Relaxed structures from a DFT study of Ni on Al's site paired with one Al vacancy in Al3Ni (Pnma)

They can include metastable forms and reference structures, such as a clean host or a free molecule. Learned potentials proposed many of the starting structures, and made any amorphous part.

A periodic cell (Al94Ni33), relaxed in r2SCAN:
127
Lattice="-13.1669 0 0 -6.5835 -7.3073 -9.5349 6.5835 -7.3073 9.5349" pbc="T T T"
Al -15.315 -6.874 -8.91
Al -8.755 -6.893 -8.888
Al -12.026 -6.883 -7.761
Al -5.449 -6.887 -7.808
Ni -5.718 -9.161 -6.982
Ni -12.318 -9.131 -6.865
Al -16.386 -5.489 -6.751
Al -9.804 -5.474 -6.703
Al -14.29 -7.704 -6.515
Al -7.682 -7.743 -6.533
Al -10.993 -7.72 -5.374
Al -4.417 -7.734 -5.44
Al -6.504 -5.489 -5.172
Ni -15.613 -9.132 -5.064
Al -13.058 -5.365 -5.085
Ni -9.004 -9.145 -5.045
Ni -4.143 -5.482 -4.517
Al -13.249 -9.146 -4.378
Al -6.625 -9.137 -4.377
Ni -10.709 -5.494 -4.436
Al -8.712 -6.909 -4.151
Al -15.366 -11.359 -4.145
Al -8.756 -11.383 -4.135
Al -15.325 -6.884 -4.127
Al -15.361 -4.059 -4.139
Al -8.73 -4.086 -4.117
Al -5.441 -11.358 -3.052
Al -12.062 -11.373 -3.029
Al -5.415 -6.908 -3.034
Al -12.021 -6.831 -2.956
Al -5.422 -4.068 -3.017
Al -9.922 -9.117 -2.789
Al -3.326 -9.091 -2.78
Ni -7.371 -5.497 -2.673
Ni -13.993 -5.448 -2.717
Ni -12.311 -9.129 -2.139
Ni -5.702 -9.133 -2.12
Ni -12.342 -1.79 -2.106
Ni -5.707 -1.831 -2.104
Al -9.81 -12.779 -1.984
Al -3.243 -12.784 -1.984
Al -9.657 -5.585 -1.972
Al -3.174 -5.487 -1.951
Al -14.31 -10.519 -1.762
Al -14.296 -3.249 -1.772
Al -7.69 -10.554 -1.744
Al -7.665 -7.735 -1.745
Al -14.226 -7.627 -1.675
Al -11.835 -4.129 -1.684
Al -7.676 -3.251 -1.736
Al -10.988 -10.555 -0.658
Al -4.405 -10.547 -0.644
Al -11.013 -7.788 -0.622
Al -4.408 -7.712 -0.614
Al -4.392 -3.251 -0.621
Al -13.109 -12.78 -0.413
Al -6.502 -12.779 -0.396
Al -6.552 -5.471 -0.381
Ni -8.999 -9.151 -0.266
Ni -0.212 -5.489 -0.288
Ni -8.941 -1.79 -0.28
Ni -2.434 -1.833 -0.264
Ni -2.434 -9.118 -0.248
Ni -10.771 -5.537 0.141
Ni -10.73 -12.789 0.254
Ni -4.143 -12.779 0.28
Ni -4.172 -5.482 0.29
Al -0.042 -1.804 0.311
Al -0.083 -9.189 0.402
Al -6.634 -9.147 0.423
Al -6.614 -1.806 0.403
Al -8.739 -11.381 0.646
Al -8.773 -6.891 0.609
Al -2.122 -6.856 0.639
Al -8.933 -4.051 0.555
Al -2.097 -4.113 0.598
Al -2.166 -11.369 0.653
Al -12.136 -4.083 1.463
Al 0.978 -6.854 1.608
Al 1.123 -11.383 1.742
Al -5.441 -11.368 1.781
Al -5.484 -6.897 1.763
Al -5.488 -4.064 1.753
Al -9.946 -1.815 1.917
Al -3.369 -9.173 2.027
Al -9.946 -9.13 1.969
Al -3.358 -1.838 1.983
Ni -7.424 -12.779 2.146
Ni -0.859 -12.794 2.125
Ni -7.487 -5.469 2.079
Ni -0.908 -5.481 2.217
Ni 0.845 -9.128 2.623
Ni -5.732 -9.139 2.698
Al -9.897 -5.485 2.695
Al -3.264 -5.472 2.772
Al -7.718 -10.537 3.026
Al -1.12 -10.548 3.044
Al -7.725 -7.709 3.017
Al -7.753 -3.241 2.967
Al -1.088 -3.24 3.021
Al -1.139 -7.739 3.055
Al 2.138 -3.269 4.028
Al 2.15 -10.539 4.119
Al 2.124 -7.686 4.062
Al -4.415 -3.237 4.135
Al -4.429 -7.739 4.17
Al -4.465 -10.554 4.287
Al -6.547 -5.477 4.349
Al 0.059 -5.488 4.384
Ni -9.054 -9.115 4.476
Ni -2.45 -9.145 4.551
Ni -4.167 -5.487 5.038
Ni 2.429 -5.47 4.995
Al -6.718 -9.138 5.228
Al -0.064 -9.133 5.189
Al -8.788 -6.88 5.392
Al -2.196 -6.907 5.428
Al -5.478 -6.873 6.542
Al 1.144 -6.896 6.501
Al 3.223 -9.126 6.741
Al -3.412 -9.319 6.862
Ni -7.466 -5.462 6.876
Ni -0.846 -5.482 6.874
Al -7.743 -7.705 7.775
Al -1.108 -7.723 7.773
Al -4.379 -7.774 8.896
Al 2.178 -7.71 8.899

A periodic cell (Al94Ni33), relaxed in r2SCAN:
127
Lattice="-13.1669 0 0 -6.5835 -7.3073 -9.5349 6.5835 -7.3073 9.5349" pbc="T T T"
Al -15.324 -6.894 -8.895
Al -8.742 -6.902 -8.901
Al -12.033 -6.887 -7.763
Al -5.439 -6.884 -7.789
Ni -12.314 -9.134 -6.883
Ni -5.725 -9.148 -6.925
Al -16.384 -5.48 -6.736
Al -9.79 -5.485 -6.737
Al -14.291 -7.717 -6.516
Al -7.692 -7.73 -6.521
Al -10.989 -7.741 -5.387
Al -4.423 -7.732 -5.417
Al -6.514 -5.486 -5.168
Ni -15.613 -9.142 -5.051
Al -13.071 -5.365 -5.08
Ni -9.005 -9.147 -5.039
Ni -10.705 -5.526 -4.514
Ni -4.151 -5.478 -4.497
Al -13.244 -9.136 -4.365
Al -6.63 -9.136 -4.37
Al -15.359 -11.365 -4.133
Al -8.751 -11.381 -4.131
Al -15.347 -6.907 -4.148
Al -8.726 -6.908 -4.14
Al -8.753 -4.086 -4.139
Al -15.344 -4.045 -4.11
Al -12.048 -11.367 -3.029
Al -5.445 -11.363 -3.033
Al -5.449 -6.9 -3.021
Al -12.042 -6.798 -2.976
Al -5.447 -4.067 -3.014
Al -9.928 -9.124 -2.786
Al -3.335 -9.106 -2.772
Ni -14.076 -5.516 -2.745
Ni -7.423 -5.485 -2.658
Ni -12.301 -9.129 -2.138
Ni -5.713 -9.132 -2.108
Ni -5.709 -1.83 -2.099
Ni -12.294 -1.721 -2.115
Al -9.795 -12.765 -1.979
Al -3.235 -12.786 -1.976
Al -9.814 -5.489 -2.039
Al -3.212 -5.489 -1.968
Al -14.298 -10.519 -1.755
Al -7.695 -3.245 -1.756
Al -7.698 -10.55 -1.736
Al -14.219 -7.652 -1.695
Al -7.694 -7.719 -1.742
Al -13.988 -3.367 -1.74
Al -11.135 -3.358 -0.837
Al -11.015 -7.723 -0.65
Al -10.986 -10.535 -0.643
Al -4.408 -10.546 -0.63
Al -4.403 -7.712 -0.612
Al -4.387 -3.255 -0.619
Al -13.104 -12.778 -0.402
Al -6.512 -12.787 -0.388
Al -6.527 -5.476 -0.398
Ni -9.007 -9.131 -0.263
Ni -13.319 -5.509 -0.334
Ni -2.397 -1.863 -0.295
Ni -9.024 -1.839 -0.291
Ni -2.427 -9.115 -0.246
Ni -10.726 -5.489 0.209
Ni -10.722 -12.775 0.263
Ni -4.143 -12.79 0.282
Ni -4.151 -5.482 0.288
Al -0.066 -9.17 0.403
Al -6.636 -9.14 0.422
Al -6.643 -1.826 0.392
Al -0.047 -1.768 0.374
Al -2.163 -11.372 0.643
Al -8.763 -6.889 0.624
Al -2.092 -6.846 0.612
Al -8.812 -4.067 0.601
Al -2.051 -4.128 0.55
Al -8.738 -11.371 0.652
Al 1.006 -6.856 1.622
Al 1.009 -4.1 1.584
Al 1.138 -11.374 1.749
Al -5.486 -4.072 1.748
Al -5.446 -11.378 1.786
Al -5.479 -6.899 1.759
Al -9.951 -1.835 1.943
Al -3.367 -9.179 2.025
Al -9.939 -9.125 1.976
Al -3.351 -1.844 1.957
Ni -7.43 -12.788 2.144
Ni -0.846 -12.79 2.113
Ni -7.469 -5.479 2.102
Ni -0.897 -5.484 2.216
Ni 0.858 -9.126 2.631
Ni -5.73 -9.146 2.701
Al -9.882 -5.477 2.727
Al -3.25 -5.465 2.755
Al -7.724 -10.544 3.032
Al -1.107 -10.549 3.03
Al -7.712 -7.715 3.036
Al -1.125 -7.735 3.04
Al -7.735 -3.243 2.997
Al -1.118 -3.24 3.02
Al 2.161 -10.538 4.133
Al 2.135 -7.688 4.078
Al 2.146 -3.271 4.059
Al -4.413 -3.238 4.124
Al -4.427 -7.731 4.159
Al -4.475 -10.567 4.293
Al -6.537 -5.473 4.357
Al 0.07 -5.486 4.39
Ni -9.045 -9.116 4.496
Ni -2.439 -9.14 4.508
Ni -4.156 -5.478 5.026
Ni 2.434 -5.477 5.024
Al -6.71 -9.173 5.249
Al -0.06 -9.135 5.185
Al -8.779 -6.883 5.405
Al -2.178 -6.892 5.411
Al 1.142 -6.904 6.512
Al -5.463 -6.842 6.53
Al -3.368 -9.171 6.754
Al 3.269 -9.163 6.781
Ni -7.455 -5.462 6.884
Ni -0.845 -5.483 6.883
Al -7.72 -7.722 7.77
Al -1.123 -7.726 7.788
Al -4.386 -7.716 8.899
Al 2.189 -7.727 8.901

A periodic cell (Al94Ni33), relaxed in r2SCAN:
127
Lattice="-13.1669 0 0 -6.5835 -7.3073 -9.5349 6.5835 -7.3073 9.5349" pbc="T T T"
Al -15.332 -6.897 -8.9
Al -8.755 -6.895 -8.894
Al -12.038 -6.896 -7.788
Al -5.45 -6.837 -7.764
Ni -12.307 -9.133 -6.874
Ni -5.708 -9.022 -6.866
Al -9.818 -5.475 -6.746
Al -16.376 -5.447 -6.74
Al -14.3 -7.73 -6.526
Al -7.715 -7.701 -6.51
Al -10.984 -7.721 -5.406
Al -4.393 -7.702 -5.394
Al -13.103 -5.463 -5.152
Al -6.523 -5.468 -5.161
Ni -8.997 -9.149 -5.062
Ni -15.602 -9.138 -5.042
Ni -10.73 -5.481 -4.489
Ni -4.149 -5.462 -4.503
Al -13.23 -9.136 -4.373
Al -6.628 -9.109 -4.378
Al -8.726 -11.382 -4.179
Al -15.376 -11.376 -4.148
Al -15.338 -6.898 -4.137
Al -8.749 -6.895 -4.127
Al -8.752 -4.071 -4.119
Al -15.341 -4.048 -4.126
Al -5.437 -11.359 -3.055
Al -12.054 -11.383 -3.021
Al -12.02 -6.877 -2.991
Al -5.439 -6.876 -3.011
Al -5.445 -4.064 -3.014
Al -12.011 -4.103 -2.94
Al -9.927 -9.14 -2.797
Al -3.338 -9.116 -2.79
Ni -14.021 -5.484 -2.758
Ni -7.429 -5.48 -2.651
Ni -12.306 -9.139 -2.128
Ni -5.71 -9.124 -2.124
Ni -12.31 -1.85 -2.062
Ni -5.711 -1.832 -2.108
Al -9.803 -12.775 -1.999
Al -3.234 -12.779 -1.985
Al -9.783 -5.482 -1.957
Al -3.19 -5.474 -1.961
Al -7.691 -10.553 -1.76
Al -14.301 -10.531 -1.771
Al -7.692 -7.724 -1.751
Al -14.221 -7.636 -1.695
Al -14.225 -3.337 -1.671
Al -7.689 -3.24 -1.738
Al -4.407 -10.548 -0.656
Al -10.99 -10.545 -0.648
Al -11.01 -7.733 -0.633
Al -4.397 -7.709 -0.625
Al -4.396 -3.251 -0.612
Al -13.111 -12.79 -0.408
Al -6.515 -12.795 -0.413
Al -6.529 -5.486 -0.395
Al -11.126 -3.29 -0.442
Ni -9.008 -9.142 -0.281
Ni -2.422 -9.113 -0.276
Ni -13.311 -5.49 -0.343
Ni -9.026 -1.837 -0.269
Ni -2.429 -1.85 -0.264
Ni -10.72 -5.529 0.244
Ni -10.727 -12.785 0.256
Ni -4.145 -12.788 0.27
Ni -4.159 -5.481 0.287
Al -0.068 -9.161 0.401
Al -6.635 -9.134 0.394
Al -6.645 -1.826 0.408
Al -0.119 -1.814 0.498
Al -8.736 -11.375 0.627
Al -2.169 -11.361 0.635
Al -8.75 -6.907 0.629
Al -2.093 -6.847 0.606
Al -8.782 -4.084 0.618
Al -2.086 -4.128 0.628
Al 0.978 -6.774 1.636
Al -5.461 -11.371 1.739
Al 1.125 -11.364 1.741
Al -5.484 -6.9 1.748
Al -5.479 -4.069 1.753
Al -9.945 -9.131 1.963
Al -3.365 -9.123 1.977
Al -9.963 -1.858 1.971
Al -3.329 -1.855 1.997
Ni -7.436 -12.791 2.123
Ni -0.866 -12.768 2.118
Ni -7.461 -5.481 2.111
Ni -0.952 -5.504 2.218
Ni 0.854 -9.118 2.624
Ni -5.735 -9.139 2.66
Al -9.906 -5.465 2.686
Al -3.274 -5.497 2.773
Al -7.718 -10.542 3.02
Al -1.128 -10.536 3.033
Al -7.719 -7.715 3.029
Al -1.134 -7.742 3.032
Al -7.717 -3.244 3.011
Al -0.93 -3.248 2.977
Al 2.096 -3.277 4
Al -4.421 -10.552 4.145
Al 2.163 -10.525 4.128
Al -4.432 -7.73 4.145
Al 2.145 -7.7 4.068
Al -4.415 -3.244 4.137
Al -6.534 -5.481 4.368
Al 0.072 -5.503 4.363
Ni -9.022 -9.121 4.506
Ni -2.446 -9.139 4.529
Ni -4.154 -5.484 5.044
Ni 2.428 -5.472 4.979
Al -6.656 -9.152 5.203
Al -0.061 -9.126 5.179
Al -8.78 -6.887 5.405
Al -2.182 -6.902 5.412
Al -5.461 -6.905 6.531
Al 1.145 -6.899 6.496
Al -3.365 -9.2 6.813
Al 3.256 -9.156 6.77
Ni -7.452 -5.484 6.877
Ni -0.842 -5.482 6.858
Al -7.704 -7.741 7.796
Al -1.114 -7.724 7.793
Al -4.419 -7.736 8.926
Al 2.174 -7.721 8.893
